Relaxed point defects in Ge4SeS3 (P-1)

Each is one defect in a periodic cell, named by the atoms that it adds and removes. Nearby atoms may have rearranged, and its site needn't be the most stable one. Unless it was free, the lattice is the bulk crystal's, which may come from another functional.

One interstitial Ge atom (Ge33S24Se8, charge +4), relaxed in r2SCAN+rVV10:
65
Lattice="-11.5448 -0.063 -0.0002 -3.5137 2.8246 -10.6598 -3.4232 -11.3331 -0.0014" pbc="T T T"
Ge -6.972 -7.353 -10.596
Ge -10.472 -4.457 -9.971
Ge -12.637 -7.429 -9.48
Ge -7.984 -1.766 -9.473
Ge -13.875 -1.701 -9.412
Ge -11.513 1.066 -9.365
S -9.111 -7.822 -9.329
S -6.891 -5.093 -9.334
Ge -15.973 -4.663 -9.309
Ge -5.606 0.952 -9.325
S -12.747 -5 -9.181
S -10.411 -2.121 -9.232
S -15.047 -7.867 -9.127
S -8 0.634 -9.064
S -13.908 0.716 -9.087
S -4.659 -2.184 -9.047
Ge -8.013 -6.448 -7.936
S -15.521 -5.08 -6.965
Se -13.357 -2.139 -6.972
S -10.936 0.583 -7.038
S -5.191 0.647 -6.961
Se -12.276 -7.836 -6.904
S -9.577 -5.206 -6.88
Se -7.578 -2.112 -6.895
Ge -15.332 -7.458 -6.759
Ge -13.159 -4.651 -6.756
Ge -10.864 -1.797 -6.792
Ge -8.567 0.957 -6.695
Ge -2.868 1.03 -6.724
Se -6.449 -7.695 -6.64
Ge -5.083 -1.772 -6.644
Ge -10.066 -7.406 -5.717
Ge -7.586 -4.28 -5.6
Ge -15.538 -9.647 -4.194
Ge -8.817 -1.075 -4.059
Ge -7.561 -6.891 -3.98
Ge -13.484 -6.816 -3.964
Ge -11.141 -3.86 -4.039
Ge -3.08 -1.076 -4.001
Ge -9.838 -9.636 -3.877
Ge -5.294 -3.861 -3.858
Se -12.079 -0.808 -3.861
S -7.474 -9.262 -3.654
S -13.23 -9.222 -3.736
Se -5.128 -6.388 -3.718
S -8.77 -3.493 -3.654
S -2.95 -3.481 -3.689
Se -6.31 -0.793 -3.701
Se -10.992 -6.374 -3.585
S -4.653 -9.165 -1.748
S -11.575 -3.606 -1.665
S -9.223 -0.783 -1.683
S -13.86 -6.389 -1.587
S -3.454 -0.707 -1.596
S -10.33 -9.318 -1.506
S -5.716 -3.563 -1.491
Ge -12.714 -9.721 -1.42
S -8.046 -6.449 -1.439
Ge -11.582 -1.231 -1.426
Ge -7.048 -9.67 -1.32
Ge -4.657 -6.728 -1.262
Ge -2.427 -3.901 -1.315
Ge -5.819 -1.151 -1.165
Ge -10.383 -6.975 -0.883
Ge -8.012 -4.033 -0.846

One interstitial Ge atom (Ge33S24Se8, charge +2), loosely relaxed in r2SCAN+rVV10:
65
Lattice="-11.5448 -0.063 -0.0002 -3.5137 2.8246 -10.6598 -3.4232 -11.3331 -0.0014" pbc="T T T"
Ge -11.674 1.224 -10.342
Ge -6.806 -7.383 -9.469
Ge -13.731 -1.731 -9.47
Ge -12.68 -7.495 -9.388
Ge -10.321 -4.723 -9.364
Ge -16.026 -4.574 -9.364
Ge -7.938 -1.827 -9.448
Ge -5.504 0.985 -9.373
S -9.215 -7.888 -9.171
S -10.328 -2.368 -9.166
S -7.882 0.589 -9.177
S -13.716 0.704 -9.155
S -15.04 -8.005 -9.114
S -12.711 -5.075 -9.06
S -6.902 -4.949 -9.145
S -4.582 -2.084 -9.082
S -10.591 0.323 -7.522
Ge -12.435 1.75 -7.292
Se -12.212 -7.933 -6.955
S -9.798 -5.089 -7.025
Se -7.504 -2.162 -6.963
Se -13.255 -2.116 -6.99
Se -6.608 -7.598 -6.862
S -15.612 -4.866 -6.939
S -5.3 0.685 -6.923
Ge -10.736 -1.919 -6.798
Ge -8.392 0.883 -6.795
Ge -9.731 -7.463 -6.714
Ge -7.441 -4.686 -6.696
Ge -13.204 -4.639 -6.681
Ge -5.003 -1.73 -6.678
Ge -15.783 -7.045 -5.97
Ge -3.286 1.355 -5.815
Ge -7.761 -6.733 -4.05
Ge -8.762 -1.169 -4.111
Ge -10.011 -9.552 -4.003
Ge -11.106 -3.847 -4.018
Ge -5.313 -3.828 -4.014
Ge -3.025 -1.117 -3.992
Ge -13.487 -6.788 -3.947
Ge -15.719 -9.547 -3.812
Se -11.008 -6.38 -3.774
Se -12.085 -0.727 -3.823
S -13.358 -9.184 -3.695
S -7.647 -9.141 -3.708
Se -5.257 -6.358 -3.672
S -8.71 -3.532 -3.716
S -2.927 -3.516 -3.706
Se -6.312 -0.736 -3.724
S -8.117 -6.409 -1.672
S -9.32 -0.65 -1.691
S -10.431 -9.208 -1.629
S -13.804 -6.425 -1.563
S -5.789 -3.601 -1.643
S -11.584 -3.547 -1.649
S -3.368 -0.822 -1.589
S -4.517 -9.3 -1.434
Ge -8.174 -4.016 -1.377
Ge -12.812 -9.545 -1.337
Ge -10.487 -6.805 -1.27
Ge -2.413 -3.918 -1.319
Ge -11.714 -1.151 -1.321
Ge -5.756 -1.215 -1.252
Ge -4.514 -6.914 -0.871
Ge -6.808 -9.869 -0.741

One interstitial Ge atom (Ge33S24Se8, charge +3, atomic moments summing to 0.7 μB), relaxed in r2SCAN+rVV10:
65
Lattice="-11.5448 -0.063 -0.0002 -3.5137 2.8246 -10.6598 -3.4232 -11.3331 -0.0014" pbc="T T T"
Ge -11.684 1.228 -10.359
Ge -6.798 -7.377 -9.478
Ge -7.906 -1.852 -9.451
Ge -13.75 -1.721 -9.479
Ge -12.68 -7.506 -9.422
Ge -10.334 -4.739 -9.375
Ge -16.032 -4.573 -9.353
Ge -5.465 0.984 -9.358
S -9.199 -7.895 -9.164
S -10.313 -2.384 -9.181
S -7.842 0.568 -9.196
S -15.027 -8.03 -9.105
S -12.716 -5.095 -9.061
S -6.909 -4.945 -9.136
S -4.591 -2.083 -9.065
S -13.69 0.713 -9.123
S -10.556 0.305 -7.698
Ge -12.374 1.737 -7.279
Se -12.194 -7.95 -6.99
S -9.817 -5.082 -7.036
Se -7.526 -2.154 -6.953
Se -13.239 -2.135 -7.012
Se -6.584 -7.606 -6.862
S -15.604 -4.882 -6.928
S -5.317 0.695 -6.913
Ge -10.729 -1.908 -6.845
Ge -8.383 0.873 -6.848
Ge -9.721 -7.458 -6.722
Ge -13.201 -4.653 -6.676
Ge -7.459 -4.689 -6.692
Ge -5.02 -1.721 -6.654
Ge -15.781 -7.047 -5.934
Ge -3.291 1.374 -5.812
Ge -7.766 -6.726 -4.064
Ge -8.78 -1.16 -4.093
Ge -10.016 -9.534 -3.998
Ge -11.118 -3.843 -4.005
Ge -5.312 -3.827 -4.026
Ge -3.035 -1.121 -3.989
Ge -13.495 -6.781 -3.929
Ge -15.733 -9.544 -3.802
Se -11.021 -6.373 -3.759
Se -12.095 -0.723 -3.826
S -13.366 -9.178 -3.7
S -7.651 -9.125 -3.699
Se -5.266 -6.349 -3.664
S -8.728 -3.518 -3.679
S -2.926 -3.515 -3.701
Se -6.336 -0.714 -3.685
S -8.126 -6.4 -1.67
S -9.342 -0.634 -1.687
S -10.442 -9.189 -1.631
S -13.798 -6.426 -1.555
S -5.786 -3.613 -1.643
S -11.585 -3.534 -1.645
S -3.395 -0.828 -1.575
S -4.503 -9.307 -1.42
Ge -8.157 -4.016 -1.362
Ge -12.825 -9.529 -1.339
Ge -10.493 -6.79 -1.255
Ge -2.413 -3.915 -1.314
Ge -11.73 -1.138 -1.326
Ge -5.763 -1.245 -1.241
Ge -4.509 -6.919 -0.863
Ge -6.799 -9.873 -0.729

S in place of one Ge atom (Ge31S25Se8, charge +2), loosely relaxed in r2SCAN+rVV10:
64
Lattice="-11.5448 -0.063 -0.0002 -3.5137 2.8246 -10.6598 -3.4232 -11.3331 -0.0014" pbc="T T T"
Ge -10.538 -4.388 -9.895
Ge -8.161 -1.69 -9.643
Ge -6.763 -7.553 -9.351
Ge -12.58 -7.406 -9.419
Ge -13.804 -1.735 -9.426
Ge -11.46 1.073 -9.355
Ge -15.927 -4.638 -9.307
Ge -5.629 0.961 -9.344
S -9.119 -7.956 -9.056
S -12.744 -5.002 -9.055
S -6.886 -5.014 -9.101
S -10.494 -2.092 -9.12
S -8.053 0.652 -9.096
S -14.943 -7.852 -9.031
S -4.619 -2.195 -9.046
S -13.854 0.68 -9.028
S -9.577 -5.068 -7.128
S -7.599 -4.586 -7.134
Se -7.586 -2.242 -6.98
S -10.931 0.629 -6.985
S -5.16 0.562 -6.957
Se -12.008 -7.872 -6.916
Se -6.317 -7.794 -6.866
S -15.532 -5.068 -6.945
Se -13.361 -2.148 -6.914
Ge -9.483 -7.583 -6.696
Ge -15.344 -7.479 -6.659
Ge -10.861 -1.764 -6.674
Ge -4.982 -1.839 -6.659
Ge -8.552 0.916 -6.739
Ge -13.17 -4.661 -6.648
Ge -2.783 0.985 -6.636
Ge -15.65 -9.581 -3.987
Ge -13.412 -6.836 -3.975
Ge -9.907 -9.537 -3.948
Ge -7.669 -6.796 -3.927
Ge -11.083 -3.874 -3.919
Ge -5.345 -3.824 -3.919
Ge -8.861 -1.148 -3.923
Ge -3.083 -1.087 -3.932
S -13.279 -9.23 -3.677
Se -10.921 -6.397 -3.704
Se -5.181 -6.361 -3.728
Se -12.123 -0.765 -3.71
Se -6.364 -0.727 -3.707
S -7.528 -9.168 -3.628
S -8.715 -3.542 -3.613
S -2.976 -3.494 -3.64
S -10.422 -9.23 -1.587
S -4.612 -9.195 -1.609
S -13.872 -6.422 -1.589
S -11.61 -3.572 -1.557
S -9.273 -0.728 -1.565
S -3.484 -0.687 -1.565
S -8.14 -6.358 -1.492
S -5.83 -3.522 -1.523
Ge -12.815 -9.64 -1.313
Ge -6.982 -9.624 -1.299
Ge -4.685 -6.802 -1.299
Ge -2.444 -3.944 -1.296
Ge -10.546 -6.839 -1.225
Ge -8.243 -3.885 -1.247
Ge -11.645 -1.16 -1.224
Ge -5.864 -1.095 -1.208

S in place of one Ge atom (Ge31S25Se8, charge +1, atomic moments summing to 0.7 μB), relaxed in r2SCAN+rVV10:
64
Lattice="-11.5448 -0.063 -0.0002 -3.5137 2.8246 -10.6598 -3.4232 -11.3331 -0.0014" pbc="T T T"
Ge -10.496 -4.395 -9.85
Ge -6.711 -7.612 -9.372
Ge -12.565 -7.413 -9.417
Ge -13.822 -1.797 -9.376
Ge -8.055 -1.694 -9.382
Ge -5.62 1.006 -9.381
Ge -15.957 -4.637 -9.29
Ge -11.409 1.02 -9.339
S -9.097 -7.941 -9.1
S -6.898 -5.135 -9.098
S -12.74 -4.99 -9.085
S -10.456 -2.095 -9.105
S -8.053 0.719 -9.147
S -14.924 -7.893 -9.043
S -4.659 -2.206 -9.005
S -13.805 0.618 -9.033
S -9.611 -5.121 -7.189
S -7.601 -4.775 -7.168
S -10.869 0.579 -6.966
S -5.123 0.655 -6.991
Se -6.27 -7.855 -6.887
Se -12.022 -7.828 -6.931
S -15.517 -5.108 -6.948
Se -13.358 -2.184 -6.891
Se -7.675 -1.83 -6.839
Ge -8.485 0.883 -6.793
Ge -15.313 -7.515 -6.673
Ge -9.527 -7.526 -6.738
Ge -13.154 -4.697 -6.684
Ge -10.84 -1.824 -6.686
Ge -2.749 0.958 -6.656
Ge -5.146 -1.717 -6.614
Ge -15.66 -9.577 -3.988
Ge -9.922 -9.523 -3.96
Ge -13.432 -6.82 -3.967
Ge -7.684 -6.788 -3.946
Ge -11.1 -3.872 -3.926
Ge -5.363 -3.814 -3.945
Ge -8.865 -1.132 -3.926
Ge -3.086 -1.093 -3.946
S -13.296 -9.213 -3.661
Se -10.938 -6.396 -3.709
Se -5.195 -6.358 -3.738
Se -12.127 -0.76 -3.704
Se -6.362 -0.707 -3.693
S -7.543 -9.162 -3.64
S -8.732 -3.526 -3.627
S -2.99 -3.49 -3.638
S -10.434 -9.217 -1.594
S -4.632 -9.187 -1.619
S -13.885 -6.413 -1.585
S -11.616 -3.579 -1.564
S -5.836 -3.524 -1.563
S -9.277 -0.724 -1.56
S -3.49 -0.686 -1.573
S -8.131 -6.349 -1.511
Ge -12.819 -9.64 -1.301
Ge -6.998 -9.621 -1.301
Ge -4.704 -6.784 -1.295
Ge -8.231 -3.887 -1.265
Ge -2.458 -3.936 -1.278
Ge -10.538 -6.821 -1.226
Ge -11.647 -1.171 -1.215
Ge -5.866 -1.116 -1.202

Se in place of one Ge atom (Ge31S24Se9, charge +2), loosely relaxed in r2SCAN+rVV10:
64
Lattice="-11.5448 -0.063 -0.0002 -3.5137 2.8246 -10.6598 -3.4232 -11.3331 -0.0014" pbc="T T T"
Ge -10.517 -4.41 -9.842
Ge -8.164 -1.67 -9.67
Ge -6.765 -7.542 -9.371
Ge -12.596 -7.408 -9.424
Ge -13.805 -1.739 -9.423
Ge -5.635 0.989 -9.365
Ge -11.467 1.07 -9.359
Ge -15.918 -4.638 -9.326
S -9.131 -7.934 -9.064
S -12.741 -5.003 -9.053
S -6.839 -5.028 -9.137
S -4.619 -2.19 -9.05
S -10.488 -2.102 -9.117
S -8.064 0.676 -9.12
S -14.958 -7.855 -9.037
S -13.855 0.676 -9.031
S -9.695 -5.088 -7.082
S -15.54 -5.07 -6.954
Se -7.555 -4.592 -6.988
Se -7.59 -2.154 -6.97
S -10.928 0.626 -6.989
S -5.157 0.584 -6.972
Se -12.029 -7.878 -6.92
Se -6.323 -7.79 -6.876
Se -13.351 -2.155 -6.912
Ge -8.554 0.916 -6.758
Ge -9.515 -7.568 -6.696
Ge -15.353 -7.479 -6.661
Ge -10.856 -1.763 -6.673
Ge -4.981 -1.806 -6.663
Ge -13.18 -4.664 -6.643
Ge -2.786 0.994 -6.641
Ge -15.647 -9.582 -3.989
Ge -13.412 -6.84 -3.981
Ge -9.907 -9.541 -3.949
Ge -7.669 -6.8 -3.912
Ge -11.075 -3.891 -3.929
Ge -5.332 -3.835 -3.914
Ge -8.853 -1.149 -3.928
Ge -3.081 -1.086 -3.941
S -13.278 -9.231 -3.676
Se -10.923 -6.411 -3.702
Se -5.178 -6.368 -3.724
Se -12.121 -0.766 -3.718
Se -6.357 -0.731 -3.702
S -7.528 -9.173 -3.629
S -8.711 -3.545 -3.614
S -2.97 -3.494 -3.646
S -10.42 -9.233 -1.585
S -4.609 -9.199 -1.611
S -13.86 -6.423 -1.595
S -11.606 -3.576 -1.568
S -9.276 -0.736 -1.57
S -3.483 -0.69 -1.571
S -8.127 -6.371 -1.484
S -5.824 -3.527 -1.52
Ge -12.813 -9.65 -1.312
Ge -6.98 -9.629 -1.294
Ge -4.671 -6.808 -1.294
Ge -2.434 -3.947 -1.3
Ge -10.534 -6.842 -1.223
Ge -8.235 -3.904 -1.243
Ge -11.648 -1.164 -1.231
Ge -5.862 -1.096 -1.203

Se in place of one Ge atom (Ge31S24Se9, charge +1, atomic moments summing to 0.7 μB), relaxed in r2SCAN+rVV10:
64
Lattice="-11.5448 -0.063 -0.0002 -3.5137 2.8246 -10.6598 -3.4232 -11.3331 -0.0014" pbc="T T T"
Ge -10.47 -4.414 -9.774
Ge -6.707 -7.632 -9.384
Ge -12.578 -7.408 -9.426
Ge -13.821 -1.797 -9.387
Ge -8.057 -1.681 -9.378
Ge -11.415 1.025 -9.352
Ge -5.633 1.019 -9.381
Ge -15.928 -4.648 -9.311
S -14.939 -7.887 -9.052
S -9.101 -7.926 -9.095
S -6.831 -5.158 -9.146
S -12.734 -4.987 -9.077
S -10.454 -2.1 -9.093
S -8.061 0.728 -9.136
S -4.655 -2.211 -9.02
S -13.808 0.614 -9.042
S -9.707 -5.118 -7.161
Se -7.546 -4.734 -7.054
S -15.522 -5.109 -6.958
S -10.89 0.593 -6.975
S -5.119 0.65 -6.996
Se -6.271 -7.873 -6.896
Se -12.044 -7.82 -6.941
Se -13.357 -2.186 -6.897
Se -7.667 -1.809 -6.829
Ge -8.508 0.915 -6.774
Ge -15.319 -7.519 -6.678
Ge -9.551 -7.52 -6.733
Ge -13.162 -4.696 -6.67
Ge -10.847 -1.807 -6.675
Ge -2.745 0.947 -6.661
Ge -5.124 -1.718 -6.632
Ge -15.663 -9.577 -3.99
Ge -9.922 -9.527 -3.962
Ge -13.428 -6.822 -3.97
Ge -3.09 -1.091 -3.953
Ge -7.681 -6.788 -3.932
Ge -11.099 -3.882 -3.93
Ge -5.357 -3.821 -3.944
Ge -8.865 -1.131 -3.93
S -13.298 -9.215 -3.665
Se -10.935 -6.402 -3.713
Se -5.19 -6.361 -3.738
Se -12.131 -0.762 -3.714
Se -6.363 -0.71 -3.694
S -7.545 -9.166 -3.644
S -8.731 -3.527 -3.632
S -2.988 -3.49 -3.645
S -10.43 -9.221 -1.595
S -4.631 -9.188 -1.622
S -13.879 -6.412 -1.595
S -11.618 -3.58 -1.571
S -5.834 -3.528 -1.566
S -9.28 -0.726 -1.563
S -3.49 -0.684 -1.578
S -8.122 -6.358 -1.51
Ge -12.816 -9.643 -1.306
Ge -7 -9.618 -1.302
Ge -4.696 -6.786 -1.29
Ge -8.227 -3.904 -1.268
Ge -2.458 -3.936 -1.284
Ge -10.526 -6.823 -1.226
Ge -11.652 -1.172 -1.225
Ge -5.865 -1.118 -1.206

Ge in place of one S atom (Ge33S23Se8, charge -2), loosely relaxed in r2SCAN+rVV10:
64
Lattice="-11.5448 -0.063 -0.0002 -3.5137 2.8246 -10.6598 -3.4232 -11.3331 -0.0014" pbc="T T T"
Ge -12.58 -7.466 -9.49
Ge -13.803 -1.686 -9.524
Ge -11.541 1.031 -9.452
Ge -6.776 -7.457 -9.415
Ge -10.209 -4.684 -9.396
Ge -16.033 -4.611 -9.398
Ge -7.97 -1.794 -9.428
Ge -5.591 1.018 -9.301
S -14.992 -7.871 -9.103
S -9.152 -7.905 -9.051
S -12.595 -5.065 -9.112
S -6.842 -5.026 -9.088
S -10.344 -2.252 -9.114
S -4.627 -2.134 -9.073
S -13.849 0.638 -9.147
S -8.015 0.61 -9.109
S -10.948 0.581 -7.077
Se -12.101 -7.894 -6.983
S -15.481 -5.065 -7.041
S -9.706 -5.108 -7.008
Se -13.288 -2.179 -7.021
Se -6.341 -7.737 -6.913
Se -7.538 -2.206 -6.931
S -5.278 0.636 -6.92
Ge -13.12 -4.68 -6.751
Ge -10.811 -1.783 -6.755
Ge -15.384 -7.473 -6.739
Ge -9.605 -7.509 -6.69
Ge -7.347 -4.76 -6.652
Ge -5.053 -1.739 -6.678
Ge -8.568 0.914 -6.722
Ge -3.071 1.218 -5.91
Ge -9.995 -9.592 -4.042
Ge -13.463 -6.785 -3.996
Ge -7.636 -6.715 -4.031
Ge -11.09 -3.877 -3.991
Ge -5.296 -3.878 -3.973
Ge -8.857 -1.122 -3.966
Ge -15.777 -9.542 -3.893
Ge -3.093 -1.059 -3.901
Ge -7.563 -9.182 -3.805
Se -10.94 -6.402 -3.765
S -13.391 -9.161 -3.684
Se -5.125 -6.366 -3.717
S -2.945 -3.489 -3.68
Se -6.389 -0.777 -3.709
Se -12.164 -0.72 -3.697
S -8.761 -3.489 -3.621
S -10.493 -9.218 -1.66
S -13.842 -6.393 -1.599
S -8.092 -6.354 -1.646
S -11.611 -3.579 -1.622
S -5.815 -3.572 -1.598
S -9.295 -0.655 -1.606
S -3.478 -0.735 -1.558
S -4.642 -9.211 -1.542
Ge -7.05 -9.634 -1.39
Ge -12.864 -9.575 -1.323
Ge -10.461 -6.826 -1.278
Ge -8.205 -3.98 -1.259
Ge -2.447 -3.914 -1.316
Ge -4.668 -6.799 -1.219
Ge -11.617 -1.179 -1.153
Ge -5.858 -1.175 -1.209

Ge in place of one S atom (Ge33S23Se8, charge -1, atomic moments summing to 0.6 μB), loosely relaxed in r2SCAN+rVV10:
64
Lattice="-11.5448 -0.063 -0.0002 -3.5137 2.8246 -10.6598 -3.4232 -11.3331 -0.0014" pbc="T T T"
Ge -12.594 -7.446 -9.475
Ge -13.8 -1.701 -9.511
Ge -6.793 -7.452 -9.417
Ge -10.235 -4.651 -9.39
Ge -16.04 -4.619 -9.38
Ge -7.989 -1.778 -9.435
Ge -11.535 1.034 -9.443
Ge -5.61 1.029 -9.305
S -13.854 0.635 -9.164
S -14.995 -7.864 -9.11
S -9.162 -7.893 -9.059
S -12.618 -5.045 -9.101
S -6.857 -5.024 -9.061
S -10.361 -2.226 -9.111
S -4.629 -2.139 -9.087
S -8.027 0.623 -9.087
S -10.962 0.598 -7.062
Se -12.111 -7.878 -6.979
S -15.497 -5.067 -7.028
S -9.731 -5.088 -7.017
Se -13.301 -2.169 -7.004
Se -6.343 -7.754 -6.926
Se -7.539 -2.188 -6.943
S -5.269 0.635 -6.928
Ge -15.383 -7.48 -6.742
Ge -9.61 -7.489 -6.699
Ge -13.136 -4.674 -6.733
Ge -7.376 -4.718 -6.658
Ge -10.823 -1.772 -6.746
Ge -5.044 -1.754 -6.701
Ge -8.592 0.937 -6.715
Ge -3.066 1.198 -6.014
Ge -9.94 -9.643 -3.981
Ge -13.439 -6.809 -3.997
Ge -7.595 -6.734 -3.985
Ge -11.09 -3.901 -4.001
Ge -5.284 -3.832 -3.978
Ge -8.89 -1.152 -3.988
Ge -15.732 -9.56 -3.911
Ge -7.51 -9.202 -3.866
Ge -3.074 -1.071 -3.918
Se -10.929 -6.429 -3.751
S -13.348 -9.194 -3.679
Se -5.14 -6.327 -3.738
S -8.744 -3.525 -3.652
S -2.93 -3.482 -3.669
Se -6.411 -0.774 -3.732
Se -12.153 -0.726 -3.675
S -10.461 -9.244 -1.641
S -4.658 -9.185 -1.558
S -13.862 -6.404 -1.607
S -8.084 -6.359 -1.632
S -11.593 -3.612 -1.623
S -5.815 -3.542 -1.602
S -9.27 -0.708 -1.609
S -3.506 -0.692 -1.567
Ge -7.07 -9.6 -1.364
Ge -12.842 -9.628 -1.316
Ge -10.455 -6.836 -1.256
Ge -8.205 -3.964 -1.278
Ge -2.429 -3.927 -1.304
Ge -4.685 -6.784 -1.221
Ge -5.874 -1.146 -1.204
Ge -11.586 -1.224 -1.106

Ge in place of one Se atom (Ge33S24Se7, charge -2), loosely relaxed in r2SCAN+rVV10:
64
Lattice="-11.5448 -0.063 -0.0002 -3.5137 2.8246 -10.6598 -3.4232 -11.3331 -0.0014" pbc="T T T"
Ge -13.787 -1.75 -9.452
Ge -12.559 -7.503 -9.384
Ge -16.047 -4.602 -9.385
Ge -10.285 -4.635 -9.414
Ge -7.993 -1.802 -9.393
Ge -5.704 1.064 -9.385
Ge -6.79 -7.417 -9.311
Ge -11.472 1.052 -9.339
S -9.202 -7.849 -9.143
S -6.889 -4.979 -9.103
S -4.618 -2.125 -9.076
S -8.089 0.617 -9.074
S -14.923 -7.885 -9.013
S -12.635 -5.098 -9.039
S -10.363 -2.23 -9.04
S -13.85 0.625 -9.02
S -9.703 -5.116 -7.03
S -15.53 -5.016 -7.016
Se -13.28 -2.233 -6.958
S -10.943 0.583 -6.983
S -5.248 0.661 -7.02
Se -12.063 -7.913 -6.904
Ge -6.342 -7.815 -6.871
Se -7.521 -2.2 -6.908
Ge -9.542 -7.51 -6.796
Ge -7.351 -4.773 -6.762
Ge -13.184 -4.734 -6.681
Ge -10.81 -1.813 -6.669
Ge -5.048 -1.708 -6.698
Ge -8.555 0.912 -6.69
Ge -15.447 -7.425 -6.641
Ge -2.865 1.045 -6.639
Ge -7.419 -6.997 -4.716
Ge -15.686 -9.521 -4.002
Ge -13.438 -6.764 -3.97
Ge -5.297 -3.859 -3.976
Ge -3.1 -1.067 -4.006
Ge -9.916 -9.526 -3.95
Ge -11.093 -3.893 -3.913
Ge -8.898 -1.14 -3.916
Se -5.092 -6.358 -3.774
S -7.536 -9.272 -3.745
Se -10.924 -6.387 -3.676
S -2.933 -3.479 -3.653
Se -12.157 -0.713 -3.72
Se -6.404 -0.728 -3.706
S -13.328 -9.168 -3.641
S -8.75 -3.511 -3.596
S -10.394 -9.224 -1.584
S -4.693 -9.156 -1.645
S -13.904 -6.379 -1.56
S -8.087 -6.374 -1.569
S -5.812 -3.566 -1.603
S -11.625 -3.532 -1.554
S -9.321 -0.674 -1.553
S -3.533 -0.668 -1.6
Ge -7.083 -9.559 -1.367
Ge -12.817 -9.596 -1.258
Ge -4.759 -6.758 -1.27
Ge -2.461 -3.911 -1.278
Ge -10.376 -6.802 -1.179
Ge -8.194 -4.052 -1.224
Ge -5.88 -1.156 -1.221
Ge -11.69 -1.098 -1.193

Ge in place of one Se atom (Ge33S24Se7, charge -1, atomic moments summing to 0.6 μB), loosely relaxed in r2SCAN+rVV10:
64
Lattice="-11.5448 -0.063 -0.0002 -3.5137 2.8246 -10.6598 -3.4232 -11.3331 -0.0014" pbc="T T T"
Ge -10.322 -4.582 -9.466
Ge -13.79 -1.768 -9.453
Ge -12.587 -7.446 -9.41
Ge -16.038 -4.634 -9.389
Ge -8.008 -1.782 -9.407
Ge -5.684 1.047 -9.379
Ge -6.754 -7.455 -9.328
Ge -11.475 1.054 -9.35
S -9.172 -7.874 -9.122
S -6.87 -5.027 -9.088
S -4.62 -2.165 -9.069
S -8.065 0.632 -9.054
S -14.953 -7.859 -9.035
S -12.668 -5.044 -9.041
S -10.381 -2.187 -9.046
S -13.854 0.62 -9.033
S -9.732 -5.098 -7.054
S -15.506 -5.03 -6.987
S -10.949 0.614 -6.983
S -5.213 0.608 -6.997
Se -12.109 -7.868 -6.92
Se -13.293 -2.197 -6.948
Se -7.532 -2.204 -6.918
Ge -6.383 -7.823 -6.812
Ge -9.597 -7.479 -6.783
Ge -15.488 -7.381 -6.7
Ge -13.148 -4.695 -6.664
Ge -7.387 -4.741 -6.745
Ge -10.815 -1.787 -6.666
Ge -5.047 -1.771 -6.689
Ge -8.575 0.948 -6.676
Ge -2.888 1.03 -6.67
Ge -7.424 -6.993 -4.629
Ge -15.684 -9.531 -3.992
Ge -13.405 -6.787 -3.978
Ge -5.31 -3.849 -3.958
Ge -3.094 -1.069 -3.992
Ge -9.916 -9.534 -3.947
Ge -11.078 -3.9 -3.925
Ge -8.885 -1.155 -3.925
Se -5.096 -6.36 -3.779
S -7.532 -9.264 -3.726
Se -10.905 -6.4 -3.691
S -2.943 -3.475 -3.655
Se -12.148 -0.72 -3.715
Se -6.391 -0.735 -3.714
S -13.315 -9.182 -3.64
S -8.734 -3.53 -3.605
S -10.387 -9.236 -1.578
S -4.676 -9.162 -1.635
S -13.893 -6.381 -1.592
S -11.613 -3.553 -1.561
S -5.805 -3.563 -1.585
S -9.31 -0.696 -1.559
S -3.525 -0.67 -1.602
S -8.078 -6.377 -1.546
Ge -7.063 -9.563 -1.352
Ge -12.804 -9.617 -1.267
Ge -4.743 -6.762 -1.281
Ge -2.449 -3.913 -1.292
Ge -10.376 -6.81 -1.19
Ge -8.191 -4.043 -1.226
Ge -5.88 -1.152 -1.23
Ge -11.68 -1.126 -1.208
